Relaxed structures: Im-3m Li(100) on Pm-3m NdZn(100)

9 cells of Li(100) on 8 of NdZn(100), with [010] along [011]; the film is strained by −0.9% and −0.9% in the plane and +1.7% along its normal. The learned potential PET-MAD placed the film on the substrate, for up to three pairs of terminations. DFT then relaxed up to 6 Å on each side of the interface, with the rest of the substrate held and the rest of the film rigid, and the same atoms of each slab alone.

The interface (Li63Nd32Zn32), relaxed in r2SCAN+rVV10:
127
Lattice="7.3038 7.3038 0 -7.3038 7.3038 0 0 0 38.4" pbc="T T F"
Nd 0.003 3.644 6.795
Nd -3.648 7.296 6.795
Nd 0.003 7.296 6.795
Nd 3.655 7.296 6.795
Nd -3.648 10.948 6.795
Nd 0.003 10.948 6.795
Nd 3.655 10.948 6.795
Nd 0.003 14.6 6.795
Zn -1.821 1.821 8.534
Zn -5.473 5.473 8.534
Zn -1.821 5.473 8.534
Zn 1.831 5.473 8.534
Zn -5.473 9.125 8.534
Zn -1.821 9.125 8.534
Zn 1.831 9.125 8.534
Zn -1.821 12.777 8.534
Nd -0.001 3.65 10.519
Nd 3.651 3.65 10.519
Nd -3.653 7.302 10.519
Nd -0.001 7.302 10.519
Nd 3.651 7.302 10.519
Nd 7.303 7.302 10.519
Nd -0.001 10.954 10.519
Nd 3.651 10.954 10.519
Zn -1.826 1.826 12.393
Zn 1.826 1.826 12.393
Zn -5.478 5.478 12.393
Zn -1.826 5.478 12.393
Zn 1.826 5.478 12.393
Zn 5.478 5.478 12.393
Zn -1.826 9.13 12.393
Zn 1.826 9.13 12.393
Nd 0 0 14.219
Nd -3.652 3.652 14.219
Nd 0 3.652 14.219
Nd 3.652 3.652 14.219
Nd -3.652 7.304 14.219
Nd 0 7.304 14.219
Nd 3.652 7.304 14.219
Nd 0 10.956 14.219
Zn -5.567 8.942 16.031
Zn -1.74 8.946 16.024
Zn 1.776 9.06 16.034
Zn 5.526 9.061 16.031
Zn -5.533 5.586 16.102
Zn -1.775 5.584 16.095
Zn 1.694 5.626 16.07
Zn 5.61 5.624 16.07
Nd -3.656 10.937 17.343
Nd 0.009 3.608 17.75
Nd 3.652 7.366 17.771
Nd -0.02 10.904 17.752
Nd -3.654 3.723 17.922
Nd -3.643 7.355 17.973
Nd 0.014 7.306 18.096
Nd 7.289 7.309 18.095
Zn 2.134 5.171 19.372
Zn 5.158 5.163 19.38
Zn 2.304 2.371 19.708
Zn -2.325 9.69 19.725
Zn -1.714 5.309 19.814
Zn 1.939 9.234 19.754
Zn 5.357 9.23 19.759
Zn 1.701 12.608 19.809
Li 0.015 3.435 20.859
Li 3.636 7.353 20.897
Li -0.023 10.739 20.86
Li -3.665 6.592 21.067
Li 3.626 4.18 21.23
Li -6.231 7.988 21.204
Li -1.108 7.983 21.203
Li 0.982 6.17 21.385
Li 3.637 10.79 21.442
Li -1.016 13.485 21.392
Li -3.676 8.93 22.427
Li -1.501 1.502 22.581
Li -1.503 5.399 22.623
Li 1.464 8.797 22.573
Li 1.47 12.709 22.62
Li 1.383 3.593 23.148
Li -1.434 10.895 23.12
Li 3.627 6.003 23.381
Li -6.1 8.256 24.414
Li -1.253 8.262 24.412
Li -3.674 6.051 24.521
Li 1.003 6.137 24.56
Li 3.627 8.628 24.616
Li -1.053 13.433 24.559
Li -1.262 3.523 24.723
Li 1.206 10.824 24.714
Li -3.671 10.788 24.875
Li 1.192 3.562 26.439
Li -1.243 5.997 26.439
Li 3.627 5.997 26.439
Li -3.677 8.432 26.439
Li 1.192 8.432 26.439
Li 6.061 8.432 26.439
Li -1.243 10.866 26.439
Li 3.627 10.866 26.439
Li 1.192 13.301 26.439
Li -1.245 3.565 28.151
Li -3.68 6 28.151
Li 1.189 6 28.151
Li -6.115 8.434 28.151
Li -1.245 8.434 28.151
Li 3.624 8.434 28.151
Li -3.68 10.869 28.151
Li 1.189 10.869 28.151
Li -1.245 13.304 28.151
Li 1.188 3.57 29.865
Li -1.247 6.005 29.865
Li 3.623 6.005 29.865
Li -3.681 8.439 29.865
Li 1.188 8.439 29.865
Li 6.057 8.439 29.865
Li -1.247 10.874 29.865
Li 3.623 10.874 29.865
Li 1.188 13.308 29.865
Li -1.25 3.572 31.744
Li -3.685 6.007 31.744
Li 1.185 6.007 31.744
Li -6.119 8.441 31.744
Li -1.25 8.441 31.744
Li 3.619 8.441 31.744
Li -3.685 10.876 31.744
Li 1.185 10.876 31.744
Li -1.25 13.311 31.744

The strained slab of Im-3m Li(100) alone (Li63), relaxed in r2SCAN+rVV10:
63
Lattice="7.3038 7.3038 0 -7.3038 7.3038 0 0 0 24" pbc="T T F"
Li -1.259 3.582 6.695
Li -3.693 6.017 6.695
Li 1.176 6.017 6.695
Li -6.128 8.452 6.695
Li -1.259 8.452 6.695
Li 3.611 8.452 6.695
Li -3.693 10.886 6.695
Li 1.176 10.886 6.695
Li -1.259 13.321 6.695
Li 1.179 3.58 8.574
Li -1.255 6.015 8.574
Li 3.614 6.015 8.574
Li -3.69 8.449 8.574
Li 1.179 8.449 8.574
Li 6.049 8.449 8.574
Li -1.255 10.884 8.574
Li 3.614 10.884 8.574
Li 1.179 13.319 8.574
Li -1.253 3.576 10.288
Li -3.688 6.01 10.288
Li 1.181 6.01 10.288
Li -6.122 8.445 10.288
Li -1.253 8.445 10.288
Li 3.616 8.445 10.288
Li -3.688 10.88 10.288
Li 1.181 10.88 10.288
Li -1.253 13.314 10.288
Li 1.183 3.573 12.001
Li -1.251 6.008 12.001
Li 3.618 6.008 12.001
Li -3.686 8.442 12.001
Li 1.183 8.442 12.001
Li 6.053 8.442 12.001
Li -1.251 10.877 12.001
Li 3.618 10.877 12.001
Li 1.183 13.311 12.001
Li -1.254 3.576 13.713
Li -3.689 6.01 13.713
Li 1.18 6.01 13.713
Li -6.123 8.445 13.713
Li -1.254 8.445 13.713
Li 3.615 8.445 13.713
Li -3.689 10.88 13.713
Li 1.18 10.88 13.713
Li -1.254 13.314 13.713
Li 1.179 3.581 15.426
Li -1.255 6.015 15.426
Li 3.614 6.015 15.426
Li -3.69 8.45 15.426
Li 1.179 8.45 15.426
Li 6.049 8.45 15.426
Li -1.255 10.884 15.426
Li 3.614 10.884 15.426
Li 1.179 13.319 15.426
Li -1.259 3.583 17.305
Li -3.693 6.017 17.305
Li 1.176 6.017 17.305
Li -6.128 8.452 17.305
Li -1.259 8.452 17.305
Li 3.611 8.452 17.305
Li -3.693 10.887 17.305
Li 1.176 10.887 17.305
Li -1.259 13.321 17.305

The interface (Li63Nd32Zn32), relaxed in r2SCAN+rVV10:
127
Lattice="7.3038 7.3038 0 -7.3038 7.3038 0 0 0 40.32" pbc="T T F"
Zn -1.818 1.819 7.178
Zn -5.47 5.471 7.178
Zn -1.818 5.471 7.178
Zn 1.834 5.471 7.178
Zn -5.47 9.123 7.178
Zn -1.818 9.123 7.178
Zn 1.834 9.123 7.178
Zn -1.818 12.775 7.178
Nd 0.004 3.645 8.922
Nd -3.648 7.297 8.922
Nd 0.004 7.297 8.922
Nd 3.656 7.297 8.922
Nd -3.648 10.949 8.922
Nd 0.004 10.949 8.922
Nd 3.656 10.949 8.922
Nd 0.004 14.601 8.922
Zn -1.821 1.824 10.826
Zn -5.473 5.476 10.826
Zn -1.821 5.476 10.826
Zn 1.831 5.476 10.826
Zn -5.473 9.128 10.826
Zn -1.821 9.128 10.826
Zn 1.831 9.128 10.826
Zn -1.821 12.78 10.826
Nd 0 0 12.745
Nd -3.652 3.652 12.745
Nd 0 3.652 12.745
Nd 3.652 3.652 12.745
Nd -3.652 7.304 12.745
Nd 0 7.304 12.745
Nd 3.652 7.304 12.745
Nd 0 10.956 12.745
Zn -1.826 1.826 14.571
Zn 1.826 1.826 14.571
Zn -5.478 5.478 14.571
Zn -1.826 5.478 14.571
Zn 1.826 5.478 14.571
Zn 5.478 5.478 14.571
Zn -1.826 9.13 14.571
Zn 1.826 9.13 14.571
Nd -0.006 3.645 16.364
Nd -3.66 3.661 16.374
Nd -7.293 7.292 16.381
Nd -3.668 7.288 16.38
Nd -0.004 7.302 16.365
Nd 3.65 7.301 16.362
Nd -3.652 10.95 16.362
Nd 0.004 10.96 16.373
Zn -1.868 5.466 18.231
Zn 1.823 5.465 18.169
Zn -5.481 9.092 18.235
Zn -1.837 9.124 18.175
Zn 5.473 9.127 18.178
Zn 1.823 9.159 18.217
Zn -1.799 12.77 18.224
Zn 1.821 12.767 18.307
Nd 0.005 3.661 19.891
Nd 3.638 3.666 19.893
Nd 0.019 7.284 19.88
Nd 3.621 7.275 19.883
Nd -3.628 7.322 20.001
Nd 7.261 7.321 19.996
Nd -0.047 10.902 19.993
Nd 3.676 10.905 19.998
Li -1.97 5.422 22.252
Li -5.511 8.958 22.252
Li 1.796 9.205 22.263
Li -1.723 12.731 22.261
Li 1.793 5.456 22.472
Li 1.798 12.739 22.602
Li -0.966 2.656 22.866
Li -2.83 10.019 22.93
Li -0.847 8.036 22.968
Li 4.358 7.982 23.028
Li -3.564 7.348 24.014
Li 7.121 7.346 24.011
Li 3.723 10.747 24.004
Li -0.162 10.752 24
Li 1.74 3.127 24.54
Li -0.495 5.336 24.56
Li 4.02 5.334 24.573
Li 1.74 7.642 24.602
Li -0.822 2.777 26.011
Li -0.815 7.914 26.048
Li -2.99 10.09 26.033
Li -5.54 7.778 26.146
Li 4.307 7.903 26.071
Li -3.136 5.372 26.153
Li 1.764 10.259 26.156
Li -0.658 12.675 26.151
Li 1.758 5.363 26.408
Li 1.755 2.926 27.886
Li -0.68 5.36 27.886
Li 4.189 5.361 27.886
Li -3.114 7.795 27.886
Li 1.755 7.795 27.886
Li 6.624 7.795 27.886
Li -0.68 10.23 27.886
Li 4.189 10.23 27.886
Li 1.755 12.664 27.886
Li -0.683 2.929 29.598
Li -3.117 5.363 29.598
Li 1.752 5.363 29.598
Li -5.552 7.798 29.598
Li -0.683 7.798 29.598
Li 4.187 7.798 29.598
Li -3.117 10.232 29.598
Li 1.752 10.232 29.598
Li -0.683 12.667 29.598
Li 1.751 2.933 31.311
Li -0.684 5.368 31.311
Li 4.186 5.368 31.311
Li -3.118 7.803 31.311
Li 1.751 7.803 31.311
Li 6.62 7.803 31.311
Li -0.684 10.237 31.311
Li 4.186 10.237 31.311
Li 1.751 12.672 31.311
Li -0.687 2.936 33.191
Li -3.122 5.37 33.191
Li 1.748 5.37 33.191
Li -5.556 7.805 33.191
Li -0.687 7.805 33.191
Li 4.182 7.805 33.191
Li -3.122 10.239 33.191
Li 1.748 10.239 33.191
Li -0.687 12.674 33.191
